Relaxed surfaces of SeO2 (P42/mbc)

Miller indices refer to the conventional cell with roughly a = 8.2 Å, c = 5.0 Å. A slab's termination, or an adsorbate's site, needn't be the most stable one. Unless it was free, the lattice is the bulk crystal's, which may come from another functional.

A (201) slab with H added as an adsorbate (1 H, 48 O and 24 Se atoms, net moment 1 μB), relaxed in r2SCAN+rVV10 with the first 36 atoms held:
73
Lattice="8.2828 0 0 0 13.0845 0 0 0 23.3541" pbc="T T F"
O 2.732 0.361 5.271
O 1.409 6.904 5.271
O 5.724 6.193 6.376
O 6.701 12.735 6.376
O 0.158 1.574 6.518
Se 7.323 5.286 6.536
O 3.983 8.116 6.518
Se 5.101 11.828 6.536
Se 2.538 0.468 6.845
Se 6.86 1.378 6.813
O 1.445 4.405 6.795
Se 1.603 7.01 6.845
Se 5.565 7.92 6.813
O 2.696 10.947 6.795
O 2.916 2.26 7.116
O 1.225 8.803 7.116
O 4.339 0.093 7.416
O 8.085 6.635 7.416
O 6.882 4.224 7.692
O 5.542 10.766 7.692
Se 1.724 3.296 7.958
Se 2.417 9.838 7.958
O 6.872 1.094 8.592
O 5.553 7.636 8.592
O 3.068 4.167 8.823
O 1.073 10.709 8.823
Se 5.759 2.107 9.645
Se 6.665 8.649 9.645
O 2.706 1.567 10.013
O 0.476 5.042 9.953
O 1.435 8.109 10.013
O 3.666 11.585 9.953
Se 7.158 4.859 10.227
Se 5.266 11.401 10.227
O 7.156 3.042 10.291
O 5.268 9.584 10.291
O 3.033 6.105 10.525
O 1.123 12.646 10.55
Se 3.016 4.299 10.624
Se 1.124 10.832 10.629
O 5.576 1.029 10.84
O 6.835 7.564 10.841
O 4.615 4.096 10.904
O 7.807 10.648 10.912
Se 2.515 0.502 11.214
Se 1.675 7.072 11.233
O 7.192 4.934 12.03
O 5.21 11.512 12.029
O 1.393 1.533 12.244
O 2.91 8.052 12.188
Se 5.853 5.803 12.901
Se 6.545 12.39 12.909
O 0.402 8.702 13.084
O 1.606 11.72 13.146
O 2.77 4.98 13.16
O 3.904 2.524 13.452
Se 7.093 8.587 13.471
O 5.332 0.335 13.751
O 7.073 6.799 13.753
Se 1.402 1.287 14.028
Se 5.702 2.125 14.025
Se 2.876 7.903 13.974
O 6.851 11.277 14.05
O 5.581 4.709 14.078
O 8.107 1.071 14.332
Se 3.157 3.897 14.316
O 4.434 7.607 14.277
O 1.536 3.031 14.43
O 2.948 9.704 14.351
Se 1.53 10.785 14.498
O 7.132 8.876 15.214
H 6.722 9.756 15.306
O 5.505 2.223 15.6

A (201) slab (48 O and 24 Se atoms), relaxed in r2SCAN+rVV10 with the first 36 atoms held:
72
Lattice="8.2828 0 0 0 13.0845 0 0 0 23.3541" pbc="T T F"
O 2.732 0.361 5.271
O 1.409 6.904 5.271
O 5.724 6.193 6.376
O 6.701 12.735 6.376
O 0.158 1.574 6.518
Se 7.323 5.286 6.536
O 3.983 8.116 6.518
Se 5.101 11.828 6.536
Se 2.538 0.468 6.845
Se 6.86 1.378 6.813
O 1.445 4.405 6.795
Se 1.603 7.01 6.845
Se 5.565 7.92 6.813
O 2.696 10.947 6.795
O 2.916 2.26 7.116
O 1.225 8.803 7.116
O 4.339 0.093 7.416
O 8.085 6.635 7.416
O 6.882 4.224 7.692
O 5.542 10.766 7.692
Se 1.724 3.296 7.958
Se 2.417 9.838 7.958
O 6.872 1.094 8.592
O 5.553 7.636 8.592
O 3.068 4.167 8.823
O 1.073 10.709 8.823
Se 5.759 2.107 9.645
Se 6.665 8.649 9.645
O 2.706 1.567 10.013
O 0.476 5.042 9.953
O 1.435 8.109 10.013
O 3.666 11.585 9.953
Se 7.158 4.859 10.227
Se 5.266 11.401 10.227
O 7.156 3.042 10.291
O 5.268 9.584 10.291
Se 3.016 4.283 10.628
O 3.014 6.099 10.559
Se 1.122 10.823 10.628
O 1.127 12.642 10.557
O 5.576 1.032 10.841
O 6.847 7.573 10.841
O 4.616 4.101 10.905
O 7.804 10.644 10.898
Se 2.521 0.489 11.206
Se 1.618 7.033 11.209
O 7.207 4.973 12.031
O 5.212 11.512 12.031
O 1.404 1.499 12.262
O 2.734 8.043 12.259
Se 5.863 5.848 12.892
Se 6.549 12.388 12.903
O 2.739 4.931 13.166
O 1.39 11.474 13.16
O 3.933 2.512 13.434
O 0.203 9.058 13.418
O 5.354 0.343 13.733
O 7.058 6.883 13.732
Se 1.411 1.226 14.04
Se 5.735 2.135 14.005
Se 2.724 7.772 14.04
Se 6.685 8.674 14.002
O 5.583 4.744 14.058
O 6.822 11.285 14.073
O 8.111 1.032 14.333
Se 3.172 3.86 14.317
O 4.306 7.579 14.334
Se 0.956 10.402 14.311
O 1.569 2.959 14.464
O 2.565 9.503 14.462
O 5.54 2.243 15.579
O 6.895 8.779 15.574

A (201) slab (48 O and 24 Se atoms), relaxed in HSE06+D4 with the first 36 atoms held:
72
Lattice="8.2828 0 0 0 13.0845 0 0 0 23.3541" pbc="T T F"
O 2.732 0.361 5.271
O 1.409 6.904 5.271
O 5.724 6.193 6.376
O 6.701 12.735 6.376
O 0.158 1.574 6.518
Se 7.323 5.286 6.536
O 3.983 8.116 6.518
Se 5.101 11.828 6.536
Se 2.538 0.468 6.845
Se 6.86 1.378 6.813
O 1.445 4.405 6.795
Se 1.603 7.01 6.845
Se 5.565 7.92 6.813
O 2.696 10.947 6.795
O 2.916 2.26 7.116
O 1.225 8.803 7.116
O 4.339 0.093 7.416
O 8.085 6.635 7.416
O 6.882 4.224 7.692
O 5.542 10.766 7.692
Se 1.724 3.296 7.958
Se 2.417 9.838 7.958
O 6.872 1.094 8.592
O 5.553 7.636 8.592
O 3.068 4.167 8.823
O 1.073 10.709 8.823
Se 5.759 2.107 9.645
Se 6.665 8.649 9.645
O 2.706 1.567 10.013
O 0.476 5.042 9.953
O 1.435 8.109 10.013
O 3.666 11.585 9.953
Se 7.158 4.859 10.227
Se 5.266 11.401 10.227
O 7.156 3.042 10.291
O 5.268 9.584 10.291
O 3.005 6.095 10.539
O 1.136 12.637 10.539
Se 3.027 4.294 10.602
Se 1.114 10.837 10.602
O 5.575 1.034 10.828
O 6.849 7.576 10.828
O 4.621 4.114 10.863
O 7.803 10.656 10.863
Se 2.514 0.479 11.183
Se 1.627 7.022 11.183
O 7.205 4.979 12.009
O 5.219 11.522 12.009
O 1.422 1.473 12.242
O 2.719 8.016 12.242
Se 5.876 5.824 12.879
Se 6.549 12.366 12.879
O 2.765 4.855 13.134
O 1.376 11.397 13.134
O 3.975 2.47 13.423
O 0.166 9.012 13.423
O 5.381 0.309 13.727
O 7.043 6.852 13.727
Se 1.423 1.196 13.999
Se 5.736 2.086 14.001
O 5.587 4.704 14.015
Se 2.718 7.738 13.999
Se 6.688 8.628 14.001
O 6.837 11.246 14.015
O 8.131 1.025 14.288
Se 3.203 3.803 14.287
O 4.293 7.567 14.288
Se 0.938 10.345 14.287
O 1.63 2.898 14.449
O 2.512 9.44 14.449
O 5.528 2.19 15.566
O 6.896 8.733 15.566

A (201) slab with H added as an adsorbate (1 H, 48 O and 24 Se atoms, net moment 1 μB), relaxed in HSE06+D4 with the first 36 atoms held:
73
Lattice="8.2828 0 0 0 13.0845 0 0 0 23.3541" pbc="T T F"
O 2.732 0.361 5.271
O 1.409 6.904 5.271
O 5.724 6.193 6.376
O 6.701 12.735 6.376
O 0.158 1.574 6.518
Se 7.323 5.286 6.536
O 3.983 8.116 6.518
Se 5.101 11.828 6.536
Se 2.538 0.468 6.845
Se 6.86 1.378 6.813
O 1.445 4.405 6.795
Se 1.603 7.01 6.845
Se 5.565 7.92 6.813
O 2.696 10.947 6.795
O 2.916 2.26 7.116
O 1.225 8.803 7.116
O 4.339 0.093 7.416
O 8.085 6.635 7.416
O 6.882 4.224 7.692
O 5.542 10.766 7.692
Se 1.724 3.296 7.958
Se 2.417 9.838 7.958
O 6.872 1.094 8.592
O 5.553 7.636 8.592
O 3.068 4.167 8.823
O 1.073 10.709 8.823
Se 5.759 2.107 9.645
Se 6.665 8.649 9.645
O 2.706 1.567 10.013
O 0.476 5.042 9.953
O 1.435 8.109 10.013
O 3.666 11.585 9.953
Se 7.158 4.859 10.227
Se 5.266 11.401 10.227
O 7.156 3.042 10.291
O 5.268 9.584 10.291
O 3.024 6.103 10.487
O 1.13 12.644 10.523
Se 3.025 4.315 10.597
Se 1.115 10.849 10.601
O 5.574 1.031 10.827
O 6.838 7.568 10.829
O 4.617 4.111 10.868
O 7.808 10.661 10.884
Se 2.501 0.493 11.189
Se 1.695 7.062 11.206
O 7.191 4.937 12.01
O 5.212 11.518 12.007
O 1.393 1.504 12.218
O 2.923 8.017 12.154
Se 5.87 5.785 12.887
Se 6.525 12.375 12.899
O 2.795 4.937 13.114
O 0.423 8.644 13.094
O 1.609 11.691 13.139
O 3.923 2.502 13.43
Se 7.123 8.535 13.468
O 5.332 0.319 13.734
O 7.075 6.765 13.748
Se 2.902 7.888 13.919
Se 1.393 1.286 13.981
Se 5.685 2.091 14.009
O 5.582 4.679 14.034
O 6.828 11.262 14.025
O 4.451 7.586 14.216
O 8.103 1.09 14.279
Se 3.171 3.865 14.269
O 2.973 9.67 14.258
O 1.566 3.01 14.374
Se 1.58 10.747 14.471
O 7.153 8.851 15.191
H 6.725 9.721 15.272
O 5.471 2.188 15.575
